Relaxed structures: Fm-3m Pd(111) on Ibam Ba2ZnSb2(010)

15 cells of Pd(111) on 2 of Ba2ZnSb2(010), with [13-4] along [101]; the film is strained by +1.1% and +0.6% in the plane and −0.6% along its normal. The learned potential PET-MAD placed the film on the substrate, for up to three pairs of terminations. DFT then relaxed up to 6 Å on each side of the interface, with the rest of the substrate held and the rest of the film rigid, and the same atoms of each slab alone.

The strained slab of Fm-3m Pd(111) alone (Pd90), relaxed in r2SCAN+rVV10:
90
Lattice="6.9684 7.2047 0 -6.9684 7.2047 0 0 0 25.6" pbc="T T F"
Pd -1.054 2.344 7.257
Pd 1.734 2.344 7.257
Pd -2.449 4.745 7.256
Pd 0.339 4.745 7.256
Pd 3.127 4.745 7.256
Pd -6.629 7.147 7.258
Pd -3.841 7.148 7.257
Pd -1.055 7.147 7.258
Pd 1.734 7.146 7.256
Pd 4.522 7.147 7.258
Pd -2.447 9.549 7.258
Pd 0.339 9.546 7.256
Pd 3.125 9.55 7.257
Pd -1.054 11.949 7.258
Pd 1.733 11.952 7.256
Pd -2.451 3.137 9.491
Pd 0.336 3.137 9.492
Pd -3.843 5.54 9.492
Pd -1.057 5.54 9.491
Pd 1.728 5.541 9.492
Pd 4.517 5.541 9.492
Pd -5.237 7.941 9.493
Pd -2.451 7.943 9.494
Pd 0.337 7.945 9.491
Pd 3.123 7.941 9.492
Pd 5.911 7.941 9.493
Pd -3.845 10.344 9.492
Pd -1.058 10.347 9.493
Pd 1.731 10.346 9.492
Pd 0.336 12.746 9.492
Pd 0.335 1.53 11.697
Pd -1.058 3.932 11.695
Pd 1.729 3.933 11.696
Pd -5.238 6.334 11.696
Pd -2.452 6.334 11.697
Pd 0.335 6.335 11.695
Pd 3.122 6.334 11.697
Pd 5.91 6.333 11.697
Pd -3.845 8.736 11.696
Pd -1.058 8.736 11.696
Pd 1.73 8.737 11.696
Pd 4.516 8.735 11.696
Pd -2.453 11.138 11.697
Pd 0.336 11.138 11.697
Pd 3.124 11.137 11.696
Pd -1.057 2.325 13.902
Pd 1.73 2.325 13.902
Pd -2.451 4.727 13.902
Pd 0.337 4.727 13.902
Pd 3.124 4.727 13.902
Pd -6.632 7.129 13.902
Pd -3.844 7.129 13.902
Pd -1.057 7.129 13.902
Pd 1.73 7.129 13.902
Pd 4.518 7.129 13.902
Pd -2.451 9.53 13.902
Pd 0.337 9.53 13.902
Pd 3.124 9.53 13.902
Pd -1.057 11.932 13.902
Pd 1.73 11.932 13.902
Pd -2.45 3.121 16.109
Pd 0.338 3.121 16.109
Pd -3.843 5.523 16.109
Pd -1.056 5.523 16.109
Pd 1.731 5.523 16.109
Pd 4.519 5.523 16.109
Pd -5.237 7.924 16.109
Pd -2.45 7.924 16.109
Pd 0.338 7.924 16.109
Pd 3.125 7.924 16.109
Pd 5.912 7.924 16.109
Pd -3.843 10.326 16.109
Pd -1.056 10.326 16.109
Pd 1.731 10.326 16.109
Pd 0.338 12.727 16.109
Pd 0.339 1.52 18.344
Pd -1.054 3.922 18.344
Pd 1.733 3.922 18.344
Pd -5.235 6.323 18.344
Pd -2.448 6.323 18.344
Pd 0.339 6.323 18.344
Pd 3.127 6.324 18.344
Pd 5.914 6.324 18.344
Pd -3.842 8.725 18.344
Pd -1.054 8.725 18.344
Pd 1.733 8.725 18.344
Pd 4.52 8.725 18.344
Pd -2.448 11.127 18.344
Pd 0.339 11.127 18.344
Pd 3.127 11.127 18.344
